Relaxed point defects in Mg14ZnSn (P-6m2)

Each is one defect in a periodic cell, named by the atoms that it adds and removes. Nearby atoms may have rearranged, and its site needn't be the most stable one. Unless it was free, the lattice is the bulk crystal's, which may come from another functional.

One interstitial H atom (HMg42Sn3Zn3), relaxed in r2SCAN with the lattice free:
49
Lattice="0 0 10.1453 9.477 5.4716 0 -9.477 5.4716 0" pbc="T T T"
Zn -6.318 3.648 0.002
Zn 0.002 3.644 0.002
Mg -3.174 3.658 0.005
Mg 3.178 3.658 0.005
Mg -4.718 6.392 0.005
Mg -1.578 6.362 0.005
Mg 1.583 6.362 0.005
Mg 4.723 6.392 0.005
Zn -3.154 9.12 0.002
Mg -4.756 2.746 2.48
Mg -1.572 2.744 2.475
Mg 1.577 2.744 2.475
Mg 0.002 5.448 2.48
Mg -9.475 5.471 2.476
Mg -6.311 5.462 2.475
Mg -3.157 5.471 2.539
Mg 3.161 5.471 2.539
Mg 6.315 5.462 2.475
Mg -4.717 8.218 2.48
Mg -1.587 8.207 2.475
Mg 1.592 8.207 2.475
Mg -1.641 0.948 5.059
Sn 0.002 3.598 5.082
Sn -6.358 3.672 5.082
Mg -3.187 3.661 5.075
Mg 3.192 3.661 5.075
Mg -1.574 6.35 5.075
Mg 1.579 6.35 5.075
Mg -7.832 6.419 5.059
Mg -4.709 6.402 5.075
Mg 4.714 6.402 5.075
Mg 0.002 9.045 5.059
Sn -3.114 9.143 5.082
H -9.475 5.471 5.609
Mg -9.475 5.471 7.606
Mg -3.157 5.471 7.612
Mg 3.161 5.471 7.612
Mg -4.753 2.745 7.667
Mg -1.574 2.751 7.681
Mg 1.579 2.751 7.681
Mg -6.303 5.46 7.681
Mg 0.002 5.451 7.667
Mg 6.308 5.46 7.681
Mg -4.719 8.216 7.667
Mg -1.593 8.201 7.681
Mg 1.598 8.201 7.681
Mg -1.577 0.911 10.135
Mg -7.895 6.383 10.135
Mg 0.002 9.118 10.135
